Relaxed structures: P63/mmc V2AlC(0001) on R-3c Ni3C(01-12)

13 cells of V2AlC(0001) on 4 of Ni3C(01-12), with [2-750] along [01-1-1]; the film is strained by +1.2% and −3.6% in the plane and +0.8% along its normal. The learned potential PET-MAD placed the film on the substrate, for up to three pairs of terminations. DFT then relaxed up to 6 Å on each side of the interface, with the rest of the substrate held and the rest of the film rigid, and the same atoms of each slab alone.

The interface (26 Al, 58 C, 96 Ni and 52 V atoms), relaxed in r2SCAN+rVV10:
232
Lattice="0 10.0078 0 -9.096 -5.0039 0 0 0 38.4" pbc="T T F"
Ni -6.101 -2.36 6.811
Ni -5.267 0.146 6.81
Ni -0.719 0.146 6.81
Ni -6.101 2.644 6.811
Ni -1.553 2.644 6.811
Ni -5.267 5.149 6.81
Ni -0.719 5.149 6.81
Ni -1.553 7.648 6.811
C -9.059 -3.216 7.113
C -6.855 -0.714 7.116
C -2.307 -0.714 7.116
C -9.059 1.788 7.113
C -4.511 1.788 7.113
C -6.855 4.29 7.116
C -2.307 4.29 7.116
C -4.511 6.792 7.113
Ni -7.572 -4.123 7.685
Ni -8.344 -1.62 7.685
Ni -3.796 -1.62 7.685
Ni -7.572 0.881 7.685
Ni -3.024 0.881 7.685
Ni -8.344 3.384 7.685
Ni -3.796 3.384 7.685
Ni -3.024 5.885 7.685
Ni -6.063 -0.943 8.86
Ni -5.304 1.56 8.86
Ni -0.756 1.56 8.86
Ni -6.063 4.061 8.86
Ni -1.515 4.061 8.86
Ni -5.304 6.564 8.86
Ni -0.756 6.564 8.86
Ni -1.515 9.065 8.86
Ni -7.556 -2.792 9.927
Ni -8.36 -0.29 9.926
Ni -3.812 -0.29 9.926
Ni -7.556 2.211 9.927
Ni -3.008 2.211 9.927
Ni -8.36 4.713 9.926
Ni -3.812 4.713 9.926
Ni -3.008 7.215 9.927
C -9.088 -3.682 10.519
C -6.828 -1.18 10.519
C -2.28 -1.18 10.519
C -9.088 1.322 10.519
C -4.54 1.322 10.519
C -6.828 3.824 10.519
C -2.28 3.824 10.519
C -4.54 6.326 10.519
Ni -5.293 -2.076 11.105
Ni -6.075 0.426 11.104
Ni -1.527 0.426 11.104
Ni -5.293 2.928 11.105
Ni -0.745 2.928 11.105
Ni -6.075 5.43 11.104
Ni -1.527 5.43 11.104
Ni -0.745 7.932 11.105
Ni -8.303 -3.916 12.185
Ni -7.615 -1.414 12.185
Ni -3.067 -1.414 12.185
Ni -8.303 1.088 12.185
Ni -3.755 1.088 12.185
Ni -7.615 3.59 12.185
Ni -3.067 3.59 12.185
Ni -3.755 6.092 12.185
Ni -6.082 -3.243 13.277
Ni -5.288 -0.741 13.277
Ni -6.082 1.761 13.277
Ni -1.534 1.761 13.277
Ni -5.288 4.263 13.277
Ni -0.741 4.263 13.277
Ni -1.534 6.765 13.277
Ni -0.741 9.267 13.277
C -6.807 -1.641 13.87
C -4.556 0.862 13.873
C -0.031 0.852 13.902
C -6.797 3.348 13.892
C -2.268 3.364 13.865
C -4.558 5.869 13.862
C -0.022 5.867 13.874
C -2.261 8.369 13.873
Ni -2.983 5.011 14.346
Ni -3.848 7.521 14.344
Ni -8.376 -2.519 14.362
Ni -7.563 -0.015 14.374
Ni -2.97 0.015 14.351
Ni -8.369 2.483 14.392
Ni -3.856 2.52 14.35
Ni -7.549 4.972 14.351
Ni -5.457 0.666 15.522
Ni -1.44 3.124 15.539
Ni -5.363 5.653 15.541
Ni -6.009 -1.849 15.565
Ni -0.809 0.646 15.636
Ni -6.011 3.173 15.626
Ni -0.868 5.668 15.562
Ni -1.45 8.18 15.567
Ni -7.631 -3.723 16.39
Ni -8.281 -1.138 16.436
Ni -3.734 -1.064 16.41
Ni -3.245 1.395 16.416
Ni -3.622 3.942 16.434
Ni -3.146 6.483 16.429
Ni -7.701 1.367 16.508
Ni -8.291 3.832 16.489
C -6.899 -2.194 17.185
C -4.692 0.358 17.161
C -2.281 2.777 17.156
C -4.506 5.399 17.178
C -0.091 5.363 17.199
C -2.261 7.922 17.215
C -9.052 -4.634 17.343
C -6.816 2.961 17.31
Ni -5.905 -0.834 18.029
Ni -5.564 6.719 18.003
Ni -1.306 1.458 18.127
Ni -1.255 4.041 18.052
Ni -1.199 6.577 18.149
Ni -5.746 1.615 18.177
Ni -5.487 4.097 18.151
Ni -1.115 9.046 18.219
Ni -8.167 -2.66 18.478
Ni -8.157 -0.105 18.642
Ni -3.432 2.845 18.619
Ni -7.668 4.954 18.552
Ni -3.353 5.436 18.631
Ni -3.449 8.062 18.622
Ni -3.621 0.461 18.651
Ni -8.011 2.435 18.655
V -6.01 6.161 20.39
V -8.821 -4.541 20.487
V -8.066 -1.804 20.537
V -5.236 -1.091 20.46
V -2.445 -0.37 20.524
V -7.319 0.872 20.525
V -4.584 1.609 20.549
V -1.796 2.365 20.474
V -6.675 3.504 20.502
V -1.109 5.091 20.47
V -0.406 7.766 20.489
V -3.888 4.263 20.566
V -3.141 6.941 20.56
C -7.597 -3.41 21.587
C -6.856 -0.71 21.635
C -4.093 0.036 21.641
C -1.313 0.83 21.637
C -8.986 1.209 21.61
C -0.603 3.526 21.595
C -8.306 3.91 21.607
C -5.511 4.674 21.626
C -4.804 7.346 21.573
C -6.185 1.992 21.688
C -3.39 2.726 21.681
C -2.693 5.408 21.691
C -1.997 8.116 21.673
V -6.406 -2.282 22.747
V -7.129 5.063 22.748
V -3.636 -1.516 22.776
V -8.51 -0.333 22.764
V -5.707 0.419 22.789
V -2.91 1.184 22.778
V -0.115 1.976 22.762
V -7.831 2.368 22.774
V -5.027 3.138 22.802
V -2.194 3.88 22.784
V -4.342 5.82 22.776
V -1.506 6.575 22.795
V -0.815 9.282 22.78
Al -8.725 -4.603 24.941
Al -8.025 -1.909 24.941
Al -5.226 -1.139 24.941
Al -2.428 -0.369 24.941
Al -7.326 0.786 24.941
Al -4.527 1.556 24.941
Al -1.728 2.325 24.941
Al -6.626 3.48 24.941
Al -3.827 4.25 24.941
Al -1.028 5.02 24.941
Al -5.926 6.174 24.941
Al -3.127 6.944 24.941
Al -0.329 7.714 24.941
V -6.41 -2.283 27.1
V -3.611 -1.514 27.1
V -8.509 -0.359 27.1
V -5.71 0.411 27.1
V -2.912 1.181 27.1
V -0.113 1.951 27.1
V -7.809 2.336 27.1
V -5.011 3.105 27.1
V -2.212 3.875 27.1
V -7.11 5.03 27.1
V -4.311 5.8 27.1
V -1.512 6.57 27.1
V -0.812 9.264 27.1
C -7.58 -3.433 28.248
C -6.88 -0.739 28.248
C -4.081 0.031 28.248
C -1.283 0.801 28.248
C -8.979 1.186 28.248
C -6.181 1.956 28.248
C -3.382 2.726 28.248
C -0.583 3.495 28.248
C -8.28 3.88 28.248
C -5.481 4.65 28.248
C -2.682 5.42 28.248
C -4.781 7.345 28.248
C -1.982 8.114 28.248
V -8.75 -4.581 29.381
V -8.05 -1.887 29.381
V -5.251 -1.117 29.381
V -2.452 -0.347 29.381
V -7.35 0.808 29.381
V -4.551 1.577 29.381
V -1.753 2.347 29.381
V -6.651 3.502 29.381
V -3.852 4.272 29.381
V -1.053 5.042 29.381
V -5.951 6.197 29.381
V -3.152 6.966 29.381
V -0.353 7.736 29.381
Al -6.426 -2.262 31.591
Al -3.627 -1.492 31.591
Al -8.525 -0.337 31.591
Al -5.726 0.433 31.591
Al -2.928 1.202 31.591
Al -0.129 1.972 31.591
Al -7.826 2.357 31.591
Al -5.027 3.127 31.591
Al -2.228 3.897 31.591
Al -7.126 5.051 31.591
Al -4.327 5.821 31.591
Al -1.528 6.591 31.591
Al -0.829 9.286 31.591

The strained slab of P63/mmc V2AlC(0001) alone (26 Al, 26 C and 52 V atoms), relaxed in r2SCAN+rVV10:
104
Lattice="0 10.0078 0 -9.096 -5.0039 0 0 0 25.6" pbc="T T F"
V -8.84 -4.556 7.276
V -8.14 -1.862 7.275
V -5.341 -1.092 7.275
V -2.543 -0.322 7.276
V -7.441 0.833 7.275
V -4.642 1.603 7.276
V -1.843 2.372 7.276
V -6.741 3.527 7.276
V -3.942 4.297 7.275
V -1.143 5.067 7.276
V -6.041 6.221 7.275
V -3.242 6.992 7.275
V -0.444 7.761 7.276
C -7.656 -3.409 8.341
C -4.857 -2.639 8.341
C -6.956 -0.715 8.341
C -4.157 0.055 8.341
C -1.359 0.825 8.341
C -9.055 1.21 8.341
C -6.257 1.98 8.341
C -3.458 2.749 8.342
C -0.659 3.519 8.341
C -8.356 3.904 8.342
C -5.557 4.674 8.341
C -2.758 5.444 8.341
C -2.058 8.138 8.342
V -6.477 -2.257 9.504
V -3.679 -1.488 9.504
V -8.576 -0.333 9.504
V -5.777 0.437 9.504
V -2.979 1.207 9.504
V -0.18 1.977 9.504
V -7.877 2.362 9.504
V -5.078 3.131 9.504
V -2.279 3.901 9.504
V -7.177 5.056 9.505
V -4.378 5.826 9.504
V -1.579 6.596 9.504
V -0.88 9.29 9.504
Al -8.792 -4.59 11.677
Al -8.092 -1.896 11.677
Al -5.293 -1.126 11.677
Al -2.494 -0.356 11.677
Al -7.392 0.798 11.677
Al -4.593 1.568 11.677
Al -1.795 2.338 11.677
Al -6.692 3.493 11.677
Al -3.894 4.263 11.677
Al -1.095 5.032 11.677
Al -5.993 6.187 11.677
Al -3.194 6.957 11.677
Al -0.395 7.727 11.677
V -6.476 -2.271 13.836
V -3.678 -1.501 13.836
V -8.576 -0.346 13.836
V -5.777 0.424 13.836
V -2.978 1.194 13.836
V -0.179 1.963 13.836
V -7.876 2.348 13.836
V -5.077 3.118 13.836
V -2.278 3.888 13.836
V -7.176 5.043 13.836
V -4.378 5.812 13.836
V -1.579 6.582 13.836
V -0.879 9.277 13.836
C -7.646 -3.42 14.983
C -4.848 -2.651 14.983
C -6.947 -0.726 14.983
C -4.148 0.044 14.983
C -1.349 0.814 14.983
C -9.046 1.199 14.983
C -6.247 1.968 14.983
C -3.448 2.738 14.983
C -0.65 3.508 14.983
C -8.346 3.893 14.983
C -5.547 4.663 14.983
C -2.749 5.433 14.983
C -2.049 8.127 14.983
V -8.816 -4.568 16.117
V -8.117 -1.874 16.117
V -5.318 -1.104 16.117
V -2.519 -0.334 16.117
V -7.417 0.82 16.117
V -4.618 1.59 16.117
V -1.819 2.36 16.117
V -6.717 3.515 16.117
V -3.918 4.285 16.117
V -1.12 5.054 16.117
V -6.018 6.209 16.117
V -3.219 6.979 16.117
V -0.42 7.749 16.117
Al -6.493 -2.249 18.327
Al -3.694 -1.479 18.327
Al -8.592 -0.325 18.327
Al -5.793 0.445 18.327
Al -2.994 1.215 18.327
Al -0.196 1.985 18.327
Al -7.892 2.37 18.327
Al -5.093 3.14 18.327
Al -2.295 3.909 18.327
Al -7.192 5.064 18.327
Al -4.394 5.834 18.327
Al -1.595 6.604 18.327
Al -0.895 9.298 18.327

The interface (26 Al, 58 C, 96 Ni and 52 V atoms), relaxed in r2SCAN+rVV10:
232
Lattice="0 10.0078 0 -9.096 -5.0039 0 0 0 38.4" pbc="T T F"
Ni -5.894 -0.994 6.773
Ni -5.477 1.509 6.775
Ni -0.929 1.508 6.775
Ni -5.894 4.01 6.773
Ni -1.346 4.01 6.773
Ni -5.477 6.512 6.775
Ni -0.929 6.512 6.775
Ni -1.346 9.014 6.773
Ni -7.574 -2.781 7.76
Ni -8.342 -0.279 7.757
Ni -3.794 -0.279 7.757
Ni -7.574 2.223 7.76
Ni -3.026 2.223 7.76
Ni -8.342 4.725 7.757
Ni -3.794 4.725 7.757
Ni -3.026 7.227 7.76
C -6.804 -1.176 8.285
C -2.256 -1.176 8.285
C -4.564 1.326 8.285
C -0.017 1.326 8.285
C -6.804 3.828 8.285
C -2.256 3.828 8.285
C -4.564 6.33 8.285
C -0.017 6.33 8.285
Ni -5.283 -2.08 8.96
Ni -6.086 0.421 8.96
Ni -1.538 0.421 8.96
Ni -5.283 2.923 8.96
Ni -0.736 2.924 8.96
Ni -6.086 5.425 8.96
Ni -1.538 5.425 8.96
Ni -0.736 7.927 8.96
Ni -8.321 -3.901 9.998
Ni -7.597 -1.399 9.998
Ni -3.049 -1.399 9.998
Ni -8.321 1.103 9.998
Ni -3.773 1.103 9.998
Ni -7.597 3.605 9.998
Ni -3.049 3.605 9.998
Ni -3.773 6.107 9.998
Ni -6.09 -3.246 11.105
Ni -5.28 -0.744 11.106
Ni -6.09 1.758 11.105
Ni -1.542 1.758 11.105
Ni -5.28 4.26 11.106
Ni -0.732 4.26 11.106
Ni -1.542 6.762 11.105
Ni -0.732 9.264 11.106
C -6.822 -1.632 11.666
C -4.548 0.87 11.666
C 0 0.87 11.666
C -6.822 3.372 11.666
C -2.274 3.372 11.666
C -4.548 5.874 11.666
C 0 5.874 11.666
C -2.274 8.376 11.666
Ni -8.355 -2.522 12.25
Ni -7.562 -0.02 12.25
Ni -3.014 -0.02 12.25
Ni -8.355 2.482 12.25
Ni -3.808 2.482 12.25
Ni -7.562 4.983 12.25
Ni -3.014 4.984 12.25
Ni -3.808 7.485 12.25
Ni -6.029 -1.849 13.342
Ni -5.341 0.653 13.342
Ni -0.793 0.653 13.342
Ni -6.029 3.155 13.342
Ni -1.481 3.155 13.342
Ni -5.341 5.657 13.342
Ni -0.793 5.657 13.342
Ni -1.481 8.159 13.342
Ni -7.567 -3.692 14.38
Ni -8.346 -1.17 14.416
Ni -3.788 -1.178 14.421
Ni -7.586 1.3 14.433
Ni -3.033 1.324 14.385
Ni -8.337 3.792 14.402
Ni -3.799 3.831 14.377
Ni -3.018 6.342 14.414
C -9.089 -4.607 14.986
C -6.808 -2.077 15
C -4.565 0.424 15.02
C -6.802 2.897 15.007
C -2.267 2.935 14.986
C -4.554 5.429 14.984
C -0.034 5.426 15.036
C -2.263 7.925 15.04
Ni -1.516 -0.488 15.637
Ni -0.769 1.984 15.599
Ni -6.089 4.518 15.597
Ni -5.274 7.037 15.624
Ni -6.066 -0.491 15.678
Ni -5.289 2.025 15.671
Ni -1.548 4.53 15.678
Ni -0.751 7.018 15.7
Ni -7.616 -2.443 16.573
Ni -3.698 0.25 16.599
Ni -7.566 2.622 16.648
Ni -3.067 2.705 16.574
Ni -8.36 5.1 16.607
Ni -3.846 5.172 16.603
Ni -8.347 0.093 16.681
Ni -2.968 7.738 16.717
Ni -0.682 3.214 17.741
Ni -6.138 5.805 17.739
Ni -5.53 -1.754 17.847
Ni -1.509 0.863 17.827
Ni -5.727 0.874 18.032
Ni -5.105 3.486 18.096
Ni -1.383 6.074 18.088
Ni -0.895 8.424 18.106
C -6.63 2.486 18.319
Ni -2.707 4.197 18.433
C -0.019 4.849 18.452
Ni -3.983 6.578 18.509
Ni -8.339 -3.61 18.619
Ni -7.577 4.018 18.602
Ni -7.61 -1.238 18.697
Ni -3.405 -0.819 18.657
Ni -8.083 1.419 18.697
Ni -3.543 1.69 18.659
C -2.392 7.538 18.936
C -0.352 -0.05 18.95
C -1.938 2.613 19.022
C -6.467 -2.965 19.055
C -4.232 4.853 19.14
C -5.239 -0.467 19.19
V -0.726 4.085 20.345
V -5.625 5.342 20.438
V -4.991 -1.985 20.515
V -1.437 1.4 20.522
V -6.37 2.579 20.47
V -2.831 6.065 20.546
V -6.976 -0.05 20.601
V -4.266 0.632 20.637
V -3.573 3.352 20.555
V -0.116 6.837 20.615
V -2.087 8.726 20.622
V -7.689 -2.766 20.69
V -8.509 4.556 20.671
C -8.688 0.271 21.646
C -2.374 4.491 21.646
C -3.755 -0.898 21.737
C -5.86 1.078 21.74
C -3.063 1.809 21.718
C -0.299 2.592 21.671
C -7.983 2.952 21.692
C -5.201 3.75 21.653
C -7.276 5.675 21.742
C -4.463 6.426 21.67
C -6.543 -1.617 21.758
C -0.973 -0.113 21.824
C -1.693 7.194 21.777
V -8.221 -1.243 22.834
V -7.503 1.425 22.835
V -4.702 2.209 22.84
V -1.894 2.969 22.805
V -6.786 4.109 22.816
V -4.011 4.873 22.808
V -1.196 5.608 22.819
V -8.903 -3.925 22.881
V -6.065 -3.201 22.852
V -5.386 -0.497 22.883
V -2.604 0.276 22.868
V -3.311 7.564 22.852
V -0.492 8.332 22.897
Al -7.705 -2.837 25.008
Al -4.906 -2.067 25.008
Al -7.005 -0.142 25.008
Al -4.206 0.627 25.008
Al -1.407 1.397 25.008
Al -6.305 2.552 25.008
Al -3.506 3.322 25.008
Al -0.708 4.092 25.008
Al -8.404 4.477 25.008
Al -5.606 5.246 25.008
Al -2.807 6.016 25.008
Al -0.008 6.786 25.008
Al -2.107 8.711 25.008
V -8.888 -3.981 27.166
V -6.089 -3.212 27.166
V -8.188 -1.287 27.166
V -5.389 -0.517 27.166
V -2.591 0.253 27.166
V -7.489 1.408 27.166
V -4.69 2.177 27.166
V -1.891 2.947 27.166
V -6.789 4.102 27.166
V -3.99 4.872 27.166
V -1.191 5.642 27.166
V -3.291 7.566 27.166
V -0.492 8.336 27.166
C -6.559 -1.667 28.314
C -3.761 -0.897 28.314
C -0.962 -0.127 28.314
C -8.659 0.258 28.314
C -5.86 1.028 28.314
C -3.061 1.797 28.314
C -0.262 2.567 28.314
C -7.959 2.952 28.314
C -5.16 3.722 28.314
C -2.361 4.492 28.314
C -7.259 5.647 28.314
C -4.46 6.416 28.314
C -1.662 7.186 28.314
V -7.729 -2.815 29.448
V -4.931 -2.045 29.448
V -7.029 -0.12 29.448
V -4.231 0.649 29.448
V -1.432 1.419 29.448
V -6.33 2.574 29.448
V -3.531 3.344 29.448
V -0.732 4.114 29.448
V -8.429 4.499 29.448
V -5.63 5.268 29.448
V -2.831 6.038 29.448
V -0.033 6.808 29.448
V -2.132 8.733 29.448
Al -8.904 -3.96 31.658
Al -6.106 -3.19 31.658
Al -8.205 -1.265 31.658
Al -5.406 -0.496 31.658
Al -2.607 0.274 31.658
Al -7.505 1.429 31.658
Al -4.706 2.199 31.658
Al -1.907 2.969 31.658
Al -6.805 4.123 31.658
Al -4.006 4.893 31.658
Al -1.208 5.663 31.658
Al -3.307 7.588 31.658
Al -0.508 8.357 31.658

The interface (26 Al, 58 C, 96 Ni and 52 V atoms), relaxed in r2SCAN+rVV10:
232
Lattice="0 10.0078 0 -9.096 -5.0039 0 0 0 38.4" pbc="T T F"
Ni -6.101 -2.36 6.875
Ni -5.267 0.146 6.875
Ni -0.719 0.146 6.875
Ni -6.101 2.644 6.875
Ni -1.553 2.644 6.875
Ni -5.267 5.149 6.875
Ni -0.719 5.149 6.875
Ni -1.553 7.648 6.875
C -9.059 -3.216 7.177
C -6.855 -0.714 7.18
C -2.307 -0.714 7.18
C -9.059 1.788 7.177
C -4.511 1.788 7.177
C -6.855 4.29 7.18
C -2.307 4.29 7.18
C -4.511 6.792 7.177
Ni -7.572 -4.123 7.75
Ni -8.344 -1.62 7.749
Ni -3.796 -1.62 7.749
Ni -7.572 0.881 7.75
Ni -3.024 0.881 7.75
Ni -8.344 3.384 7.749
Ni -3.796 3.384 7.749
Ni -3.024 5.885 7.75
Ni -6.063 -0.943 8.924
Ni -5.304 1.56 8.925
Ni -0.756 1.56 8.925
Ni -6.063 4.061 8.924
Ni -1.515 4.061 8.924
Ni -5.304 6.564 8.925
Ni -0.756 6.564 8.925
Ni -1.515 9.065 8.924
Ni -7.556 -2.792 9.992
Ni -8.36 -0.29 9.991
Ni -3.812 -0.29 9.991
Ni -7.556 2.211 9.992
Ni -3.008 2.211 9.992
Ni -8.36 4.713 9.991
Ni -3.812 4.713 9.991
Ni -3.008 7.215 9.992
C -9.088 -3.682 10.584
C -6.828 -1.18 10.584
C -2.28 -1.18 10.584
C -9.088 1.322 10.584
C -4.54 1.322 10.584
C -6.828 3.824 10.584
C -2.28 3.824 10.584
C -4.54 6.326 10.584
Ni -5.293 -2.076 11.169
Ni -6.075 0.426 11.169
Ni -1.527 0.426 11.169
Ni -5.293 2.928 11.169
Ni -0.745 2.928 11.169
Ni -6.075 5.43 11.169
Ni -1.527 5.43 11.169
Ni -0.745 7.932 11.169
Ni -8.303 -3.916 12.249
Ni -7.615 -1.414 12.249
Ni -3.067 -1.414 12.249
Ni -8.303 1.088 12.249
Ni -3.755 1.088 12.249
Ni -7.615 3.59 12.249
Ni -3.067 3.59 12.249
Ni -3.755 6.092 12.249
Ni -6.082 -3.243 13.341
Ni -5.288 -0.741 13.341
Ni -6.082 1.761 13.341
Ni -1.534 1.761 13.341
Ni -5.288 4.263 13.341
Ni -0.741 4.263 13.341
Ni -1.534 6.765 13.341
Ni -0.741 9.267 13.341
C -6.813 -1.636 13.922
C -4.557 0.862 13.932
C -6.804 3.355 13.947
C -2.269 3.368 13.925
C -4.556 5.869 13.928
C -0.015 5.867 13.938
C -2.254 8.366 13.947
C -0.02 0.859 13.95
Ni -8.377 -2.509 14.434
Ni -2.978 0.001 14.422
Ni -3.851 2.515 14.414
Ni -7.545 4.984 14.43
Ni -2.977 5.018 14.421
Ni -3.833 7.51 14.43
Ni -7.559 -0.016 14.458
Ni -8.365 2.482 14.466
Ni -5.994 -1.839 15.598
Ni -5.401 0.655 15.599
Ni -1.439 3.141 15.589
Ni -5.361 5.659 15.614
Ni -0.846 5.687 15.629
Ni -0.817 0.657 15.668
Ni -5.992 3.175 15.66
Ni -1.451 8.181 15.656
Ni -7.652 -3.673 16.485
Ni -3.704 -1.081 16.514
Ni -3.173 1.398 16.477
Ni -3.662 3.939 16.509
Ni -3.116 6.478 16.545
Ni -8.28 -1.136 16.562
Ni -7.664 1.345 16.606
Ni -8.271 3.837 16.557
C -6.834 -2.146 17.213
C -4.581 0.373 17.247
C -2.281 2.81 17.212
C -9.057 -4.652 17.323
C -6.814 2.926 17.312
C -4.515 5.398 17.253
C -0.049 5.407 17.267
C -2.259 7.956 17.333
Ni -5.931 -0.715 18.026
Ni -1.38 4.219 17.965
Ni -5.468 6.811 18.006
Ni -5.576 1.724 18.087
Ni -1.081 1.659 18.136
Ni -5.613 4.174 18.205
Ni -1.13 6.67 18.225
Ni -1.147 9.171 18.314
Ni -7.878 -2.614 18.643
Ni -3.484 0.541 18.737
Ni -3.415 2.921 18.705
Ni -7.81 5.004 18.687
Ni -3.373 5.486 18.733
Ni -3.432 -1.884 18.777
Ni -7.868 2.483 18.787
Ni -8.343 -0.097 18.853
Al -6.185 6.277 20.344
Al -5.28 -1.074 20.419
Al -1.217 5.136 20.391
Al -8.97 -4.405 20.549
Al -4.629 1.646 20.514
Al -1.909 2.396 20.48
Al -6.771 3.625 20.543
Al -0.46 7.8 20.479
Al -2.501 -0.447 20.585
Al -7.296 0.95 20.581
Al -4.034 4.279 20.61
Al -8.151 -1.708 20.681
Al -3.287 6.875 20.674
V -6.53 -2.2 22.674
V -3.75 -1.444 22.719
V -8.656 -0.228 22.705
V -5.825 0.49 22.67
V -3.048 1.251 22.705
V -0.272 2.055 22.696
V -7.946 2.44 22.711
V -5.169 3.182 22.695
V -2.338 3.963 22.689
V -7.26 5.13 22.698
V -4.486 5.875 22.715
V -1.631 6.66 22.692
V -0.946 9.355 22.691
C -7.733 -3.329 23.823
C -4.931 -2.579 23.845
C -7.026 -0.647 23.811
C -4.223 0.115 23.837
C -1.429 0.893 23.836
C -6.327 2.035 23.833
C -3.529 2.814 23.819
C -0.727 3.6 23.832
C -8.425 3.983 23.84
C -5.644 4.73 23.84
C -2.835 5.511 23.82
C -2.124 8.202 23.836
C -0.026 6.297 23.851
V -8.905 -4.481 24.976
V -8.201 -1.791 24.969
V -5.411 -1.028 24.973
V -2.602 -0.26 24.981
V -7.496 0.892 24.975
V -4.704 1.662 24.974
V -1.909 2.444 24.975
V -6.806 3.588 24.981
V -4.008 4.356 24.973
V -1.213 5.136 24.978
V -6.115 6.287 24.978
V -3.304 7.049 24.981
V -0.508 7.834 24.979
Al -6.601 -2.152 27.134
Al -3.802 -1.382 27.134
Al -8.7 -0.227 27.134
Al -5.901 0.543 27.134
Al -3.103 1.313 27.134
Al -0.304 2.083 27.134
Al -8 2.467 27.134
Al -5.202 3.237 27.134
Al -2.403 4.007 27.134
Al -7.301 5.162 27.134
Al -4.502 5.932 27.134
Al -1.703 6.701 27.134
Al -1.003 9.396 27.134
V -8.913 -4.477 29.298
V -8.213 -1.782 29.298
V -5.415 -1.012 29.298
V -2.616 -0.243 29.298
V -7.514 0.912 29.298
V -4.715 1.682 29.298
V -1.916 2.452 29.298
V -6.814 3.607 29.298
V -4.015 4.376 29.298
V -1.217 5.146 29.298
V -6.114 6.301 29.298
V -3.316 7.071 29.298
V -0.517 7.841 29.298
C -7.745 -3.327 30.452
C -4.946 -2.557 30.452
C -7.045 -0.633 30.452
C -4.246 0.137 30.452
C -1.448 0.907 30.452
C -6.345 2.062 30.452
C -3.547 2.832 30.452
C -0.748 3.602 30.452
C -8.444 3.986 30.452
C -5.646 4.756 30.452
C -2.847 5.526 30.452
C -0.048 6.296 30.452
C -2.147 8.22 30.452
V -6.576 -2.176 31.538
V -3.777 -1.406 31.538
V -8.675 -0.252 31.538
V -5.876 0.518 31.538
V -3.077 1.288 31.538
V -0.278 2.058 31.538
V -7.975 2.443 31.538
V -5.176 3.213 31.538
V -2.377 3.982 31.538
V -7.275 5.137 31.538
V -4.477 5.907 31.538
V -1.678 6.677 31.538
V -0.978 9.371 31.538

The strained slab of P63/mmc V2AlC(0001) alone (26 Al, 26 C and 52 V atoms), relaxed in r2SCAN+rVV10:
104
Lattice="0 10.0078 0 -9.096 -5.0039 0 0 0 25.6" pbc="T T F"
Al -8.853 -4.533 7.324
Al -8.153 -1.839 7.324
Al -5.355 -1.069 7.324
Al -2.556 -0.299 7.324
Al -7.454 0.855 7.324
Al -4.655 1.625 7.324
Al -1.856 2.395 7.324
Al -6.754 3.55 7.324
Al -3.955 4.32 7.324
Al -1.156 5.09 7.324
Al -6.054 6.244 7.324
Al -3.256 7.014 7.324
Al -0.457 7.784 7.324
V -6.537 -2.213 9.484
V -3.738 -1.443 9.484
V -8.636 -0.288 9.483
V -5.837 0.482 9.484
V -3.038 1.252 9.484
V -0.239 2.021 9.483
V -7.936 2.406 9.483
V -5.137 3.176 9.484
V -2.339 3.946 9.484
V -7.236 5.101 9.484
V -4.438 5.87 9.484
V -1.639 6.64 9.483
V -0.939 9.335 9.483
C -7.714 -3.355 10.626
C -4.915 -2.585 10.626
C -7.014 -0.66 10.626
C -4.215 0.11 10.626
C -1.417 0.879 10.626
C -6.314 2.034 10.626
C -3.516 2.804 10.626
C -0.717 3.574 10.626
C -8.413 3.959 10.626
C -5.615 4.729 10.626
C -2.816 5.498 10.626
C -0.017 6.268 10.626
C -2.116 8.193 10.626
V -8.889 -4.499 11.768
V -8.189 -1.805 11.768
V -5.39 -1.035 11.768
V -2.592 -0.265 11.768
V -7.489 0.89 11.768
V -4.691 1.659 11.768
V -1.892 2.429 11.768
V -6.79 3.584 11.768
V -3.991 4.354 11.768
V -1.192 5.124 11.768
V -6.09 6.279 11.768
V -3.291 7.048 11.768
V -0.493 7.818 11.768
Al -6.585 -2.166 13.922
Al -3.786 -1.396 13.922
Al -8.684 -0.241 13.922
Al -5.885 0.529 13.922
Al -3.086 1.299 13.922
Al -0.288 2.068 13.922
Al -7.984 2.453 13.922
Al -5.185 3.223 13.922
Al -2.387 3.993 13.922
Al -7.285 5.148 13.922
Al -4.486 5.918 13.922
Al -1.687 6.687 13.922
Al -0.987 9.382 13.922
V -8.897 -4.491 16.087
V -8.197 -1.796 16.087
V -5.399 -1.027 16.087
V -2.6 -0.257 16.087
V -7.498 0.898 16.087
V -4.699 1.668 16.087
V -1.9 2.438 16.087
V -6.798 3.592 16.087
V -3.999 4.362 16.087
V -1.2 5.132 16.087
V -6.098 6.287 16.087
V -3.3 7.057 16.087
V -0.501 7.827 16.087
C -7.729 -3.341 17.24
C -4.93 -2.571 17.24
C -7.029 -0.647 17.24
C -4.23 0.123 17.24
C -1.431 0.893 17.24
C -6.329 2.048 17.24
C -3.53 2.818 17.24
C -0.732 3.587 17.24
C -8.428 3.972 17.24
C -5.629 4.742 17.24
C -2.831 5.512 17.24
C -0.032 6.282 17.24
C -2.131 8.206 17.24
V -6.559 -2.19 18.326
V -3.761 -1.42 18.326
V -8.659 -0.266 18.326
V -5.86 0.504 18.326
V -3.061 1.274 18.326
V -0.262 2.044 18.326
V -7.959 2.429 18.326
V -5.16 3.199 18.326
V -2.361 3.968 18.326
V -7.259 5.123 18.326
V -4.46 5.893 18.326
V -1.662 6.663 18.326
V -0.962 9.357 18.326
